Relaxed structures: monolayer BiOI on As(01-12)

The learned potential PET-MAD placed the sheet on the contact. DFT then relaxed the sheet and the contact's outer planes.

The sheet on a slab of the contact (As72Bi18I18O18), relaxed in r2SCAN+rVV10:
126
Lattice="-11.9534 0 0 -3.9845 -11.9534 0 0 0 31.9298" pbc="T T F"
As -13.896 -11.805 7.037
As -5.484 -10.476 7.037
As -9.026 -9.148 7.037
As -12.568 -7.82 7.037
As -4.156 -6.492 7.037
As -7.698 -5.164 7.037
As -11.24 -3.835 7.037
As -2.828 -2.507 7.037
As -6.37 -1.179 7.037
As -11.602 -10.9 7.168
As -3.191 -9.572 7.168
As -6.732 -8.244 7.168
As -10.274 -6.916 7.168
As -1.863 -5.588 7.168
As -5.404 -4.26 7.168
As -8.946 -2.931 7.168
As -0.534 -1.603 7.168
As -4.076 -0.275 7.168
As -13.906 -11.835 9.469
As -5.495 -10.507 9.469
As -9.036 -9.179 9.469
As -12.578 -7.851 9.469
As -4.167 -6.523 9.469
As -7.708 -5.195 9.469
As -11.25 -3.866 9.469
As -2.838 -2.538 9.469
As -6.38 -1.21 9.469
As -7.788 -11.411 9.663
As -11.33 -10.083 9.663
As -2.918 -8.755 9.663
As -6.46 -7.427 9.663
As -10.002 -6.099 9.663
As -1.59 -4.771 9.663
As -5.132 -3.442 9.663
As -8.674 -2.114 9.663
As -0.262 -0.786 9.663
As -13.634 -11.018 12.667
As -5.222 -9.69 12.667
As -8.764 -8.362 12.667
As -12.306 -7.034 12.667
As -3.894 -5.706 12.667
As -7.436 -4.378 12.667
As -10.978 -3.049 12.667
As -2.566 -1.721 12.667
As -6.108 -0.393 12.667
As -7.798 -11.442 12.8
As -11.34 -10.114 12.8
As -2.929 -8.786 12.8
As -6.47 -7.458 12.8
As -10.012 -6.13 12.8
As -1.601 -4.801 12.8
As -5.142 -3.473 12.8
As -8.684 -2.145 12.8
As -0.272 -0.817 12.8
As -13.761 -11.462 15.097
As -5.351 -10.136 15.1
As -8.89 -8.807 15.096
As -12.438 -7.485 15.104
As -4.022 -6.143 15.103
As -7.561 -4.816 15.093
As -11.096 -3.496 15.095
As -2.687 -2.162 15.094
As -6.227 -0.829 15.083
As -2.821 -8.333 15.24
As -9.886 -5.688 15.245
As -1.473 -4.348 15.241
As -7.681 -10.989 15.273
As -11.222 -9.67 15.258
As -6.351 -6.997 15.259
As -5.016 -3.013 15.267
As -8.556 -1.69 15.264
As -0.154 -0.364 15.261
I -10.156 -8.685 18.729
I -6.175 -8.733 18.715
I -10.183 -4.701 18.742
I -6.192 -4.741 18.712
I -2.2 -0.758 18.714
I -10.174 -0.742 18.729
I -6.185 -0.737 18.719
I -14.127 -8.727 18.757
I -2.227 -4.748 18.753
Bi -12.164 -10.706 20.594
Bi -8.173 -10.707 20.587
Bi -4.198 -10.709 20.591
Bi -12.162 -6.725 20.602
Bi -8.173 -6.723 20.589
Bi -4.195 -6.718 20.595
Bi -12.162 -2.735 20.595
Bi -8.177 -2.736 20.591
Bi -4.192 -2.738 20.59
O -14.15 -10.71 21.807
O -10.163 -10.705 21.805
O -6.188 -10.71 21.805
O -12.157 -8.713 21.811
O -8.173 -8.714 21.802
O -4.194 -8.72 21.809
O -14.156 -6.724 21.812
O -10.165 -6.719 21.808
O -6.187 -6.723 21.808
O -12.164 -4.727 21.812
O -8.176 -4.726 21.804
O -4.199 -4.733 21.807
O -10.169 -2.733 21.805
O -6.185 -2.738 21.805
O -2.208 -2.738 21.808
O -12.164 -0.746 21.81
O -8.176 -0.745 21.807
O -4.193 -0.745 21.802
Bi -14.157 -8.717 23.032
Bi -10.165 -8.716 23.03
Bi -6.185 -8.715 23.03
Bi -10.167 -4.73 23.03
Bi -6.187 -4.727 23.03
Bi -2.2 -4.73 23.033
Bi -10.169 -0.745 23.031
Bi -6.184 -0.744 23.027
Bi -2.204 -0.747 23.031
I -12.158 -10.706 24.878
I -8.176 -10.707 24.88
I -4.192 -10.708 24.88
I -12.161 -6.721 24.877
I -8.176 -6.721 24.88
I -4.193 -6.724 24.879
I -12.164 -2.738 24.879
I -8.177 -2.736 24.88
I -4.196 -2.738 24.88

The sheet on a slab of the contact (As90Bi18I18O18), relaxed in r2SCAN+rVV10:
144
Lattice="-11.9534 0 0 -3.9845 -11.9534 0 0 0 34.8088" pbc="T T F"
As -5.757 -11.293 7.167
As -9.298 -9.965 7.167
As -12.84 -8.637 7.167
As -4.428 -7.309 7.167
As -7.97 -5.981 7.167
As -11.512 -4.653 7.167
As -3.1 -3.324 7.167
As -6.642 -1.996 7.167
As -10.184 -0.668 7.167
As -11.592 -10.869 7.331
As -3.18 -9.541 7.331
As -6.722 -8.213 7.331
As -10.264 -6.885 7.331
As -1.852 -5.557 7.331
As -5.394 -4.229 7.331
As -8.936 -2.901 7.331
As -0.524 -1.572 7.331
As -4.066 -0.244 7.331
As -13.896 -11.805 9.844
As -11.602 -10.9 9.816
As -5.484 -10.476 9.844
As -3.191 -9.572 9.816
As -9.026 -9.148 9.844
As -6.732 -8.244 9.816
As -12.568 -7.82 9.844
As -10.274 -6.916 9.816
As -4.156 -6.492 9.844
As -1.863 -5.588 9.816
As -7.698 -5.164 9.844
As -5.404 -4.26 9.816
As -11.24 -3.835 9.844
As -8.946 -2.931 9.816
As -2.828 -2.507 9.844
As -0.534 -1.603 9.816
As -6.37 -1.179 9.844
As -4.076 -0.275 9.816
As -13.906 -11.835 12.506
As -5.495 -10.507 12.506
As -9.036 -9.179 12.506
As -12.578 -7.851 12.506
As -4.167 -6.523 12.506
As -7.708 -5.195 12.506
As -11.25 -3.866 12.506
As -2.838 -2.538 12.506
As -6.38 -1.21 12.506
As -7.788 -11.411 12.704
As -11.33 -10.083 12.704
As -2.918 -8.755 12.704
As -6.46 -7.427 12.704
As -10.002 -6.099 12.704
As -1.59 -4.771 12.704
As -5.132 -3.442 12.704
As -8.674 -2.114 12.704
As -0.262 -0.786 12.704
As -7.798 -11.442 15.516
As -13.634 -11.018 15.505
As -11.34 -10.114 15.516
As -5.222 -9.69 15.505
As -2.929 -8.786 15.516
As -8.764 -8.362 15.505
As -6.47 -7.458 15.516
As -12.306 -7.034 15.505
As -10.012 -6.13 15.516
As -3.894 -5.706 15.505
As -1.601 -4.801 15.516
As -7.436 -4.378 15.505
As -5.142 -3.473 15.516
As -10.978 -3.049 15.505
As -8.684 -2.145 15.516
As -2.566 -1.721 15.505
As -0.272 -0.817 15.516
As -6.108 -0.393 15.505
As -13.761 -11.439 17.97
As -5.349 -10.117 17.975
As -11.211 -9.639 18.048
As -8.888 -8.788 17.969
As -2.808 -8.307 18.027
As -12.437 -7.466 17.979
As -6.342 -6.974 18.049
As -4.024 -6.13 17.978
As -9.879 -5.658 18.032
As -7.564 -4.801 17.966
As -1.465 -4.321 18.028
As -11.101 -3.476 17.97
As -2.691 -2.144 17.967
As -6.229 -0.808 17.956
As -7.669 -10.959 18.071
As -5.008 -2.985 18.062
As -8.547 -1.658 18.057
As -0.142 -0.333 18.054
I -14.138 -8.736 21.611
I -10.161 -8.7 21.608
I -6.18 -8.724 21.588
I -10.173 -4.721 21.61
I -6.183 -4.738 21.589
I -2.213 -4.747 21.605
I -10.168 -0.758 21.603
I -2.195 -0.753 21.588
I -6.178 -0.743 21.605
Bi -12.161 -10.712 23.466
Bi -8.169 -10.713 23.461
Bi -4.194 -10.714 23.461
Bi -12.159 -6.729 23.47
Bi -8.169 -6.73 23.461
Bi -4.192 -6.725 23.463
Bi -12.16 -2.741 23.464
Bi -8.174 -2.743 23.463
Bi -4.189 -2.744 23.461
O -14.15 -10.715 24.68
O -10.163 -10.71 24.679
O -6.183 -10.714 24.679
O -12.157 -8.72 24.682
O -8.171 -8.719 24.677
O -4.191 -8.723 24.679
O -14.153 -6.73 24.681
O -10.165 -6.726 24.68
O -6.181 -6.728 24.68
O -12.16 -4.735 24.682
O -8.173 -4.733 24.678
O -4.192 -4.738 24.678
O -10.167 -2.742 24.679
O -6.18 -2.743 24.679
O -2.201 -2.744 24.68
O -12.16 -0.752 24.68
O -8.173 -0.752 24.68
O -4.188 -0.75 24.677
Bi -14.154 -8.722 25.903
Bi -10.164 -8.721 25.902
Bi -6.181 -8.72 25.903
Bi -10.165 -4.736 25.902
Bi -6.182 -4.733 25.903
Bi -2.197 -4.736 25.904
Bi -10.166 -0.751 25.903
Bi -2.199 -0.753 25.904
Bi -6.18 -0.75 25.901
I -12.156 -10.712 27.753
I -8.173 -10.712 27.754
I -4.19 -10.713 27.755
I -12.158 -6.728 27.752
I -8.173 -6.727 27.754
I -4.189 -6.729 27.754
I -12.16 -2.744 27.754
I -8.173 -2.742 27.754
I -4.19 -2.743 27.754
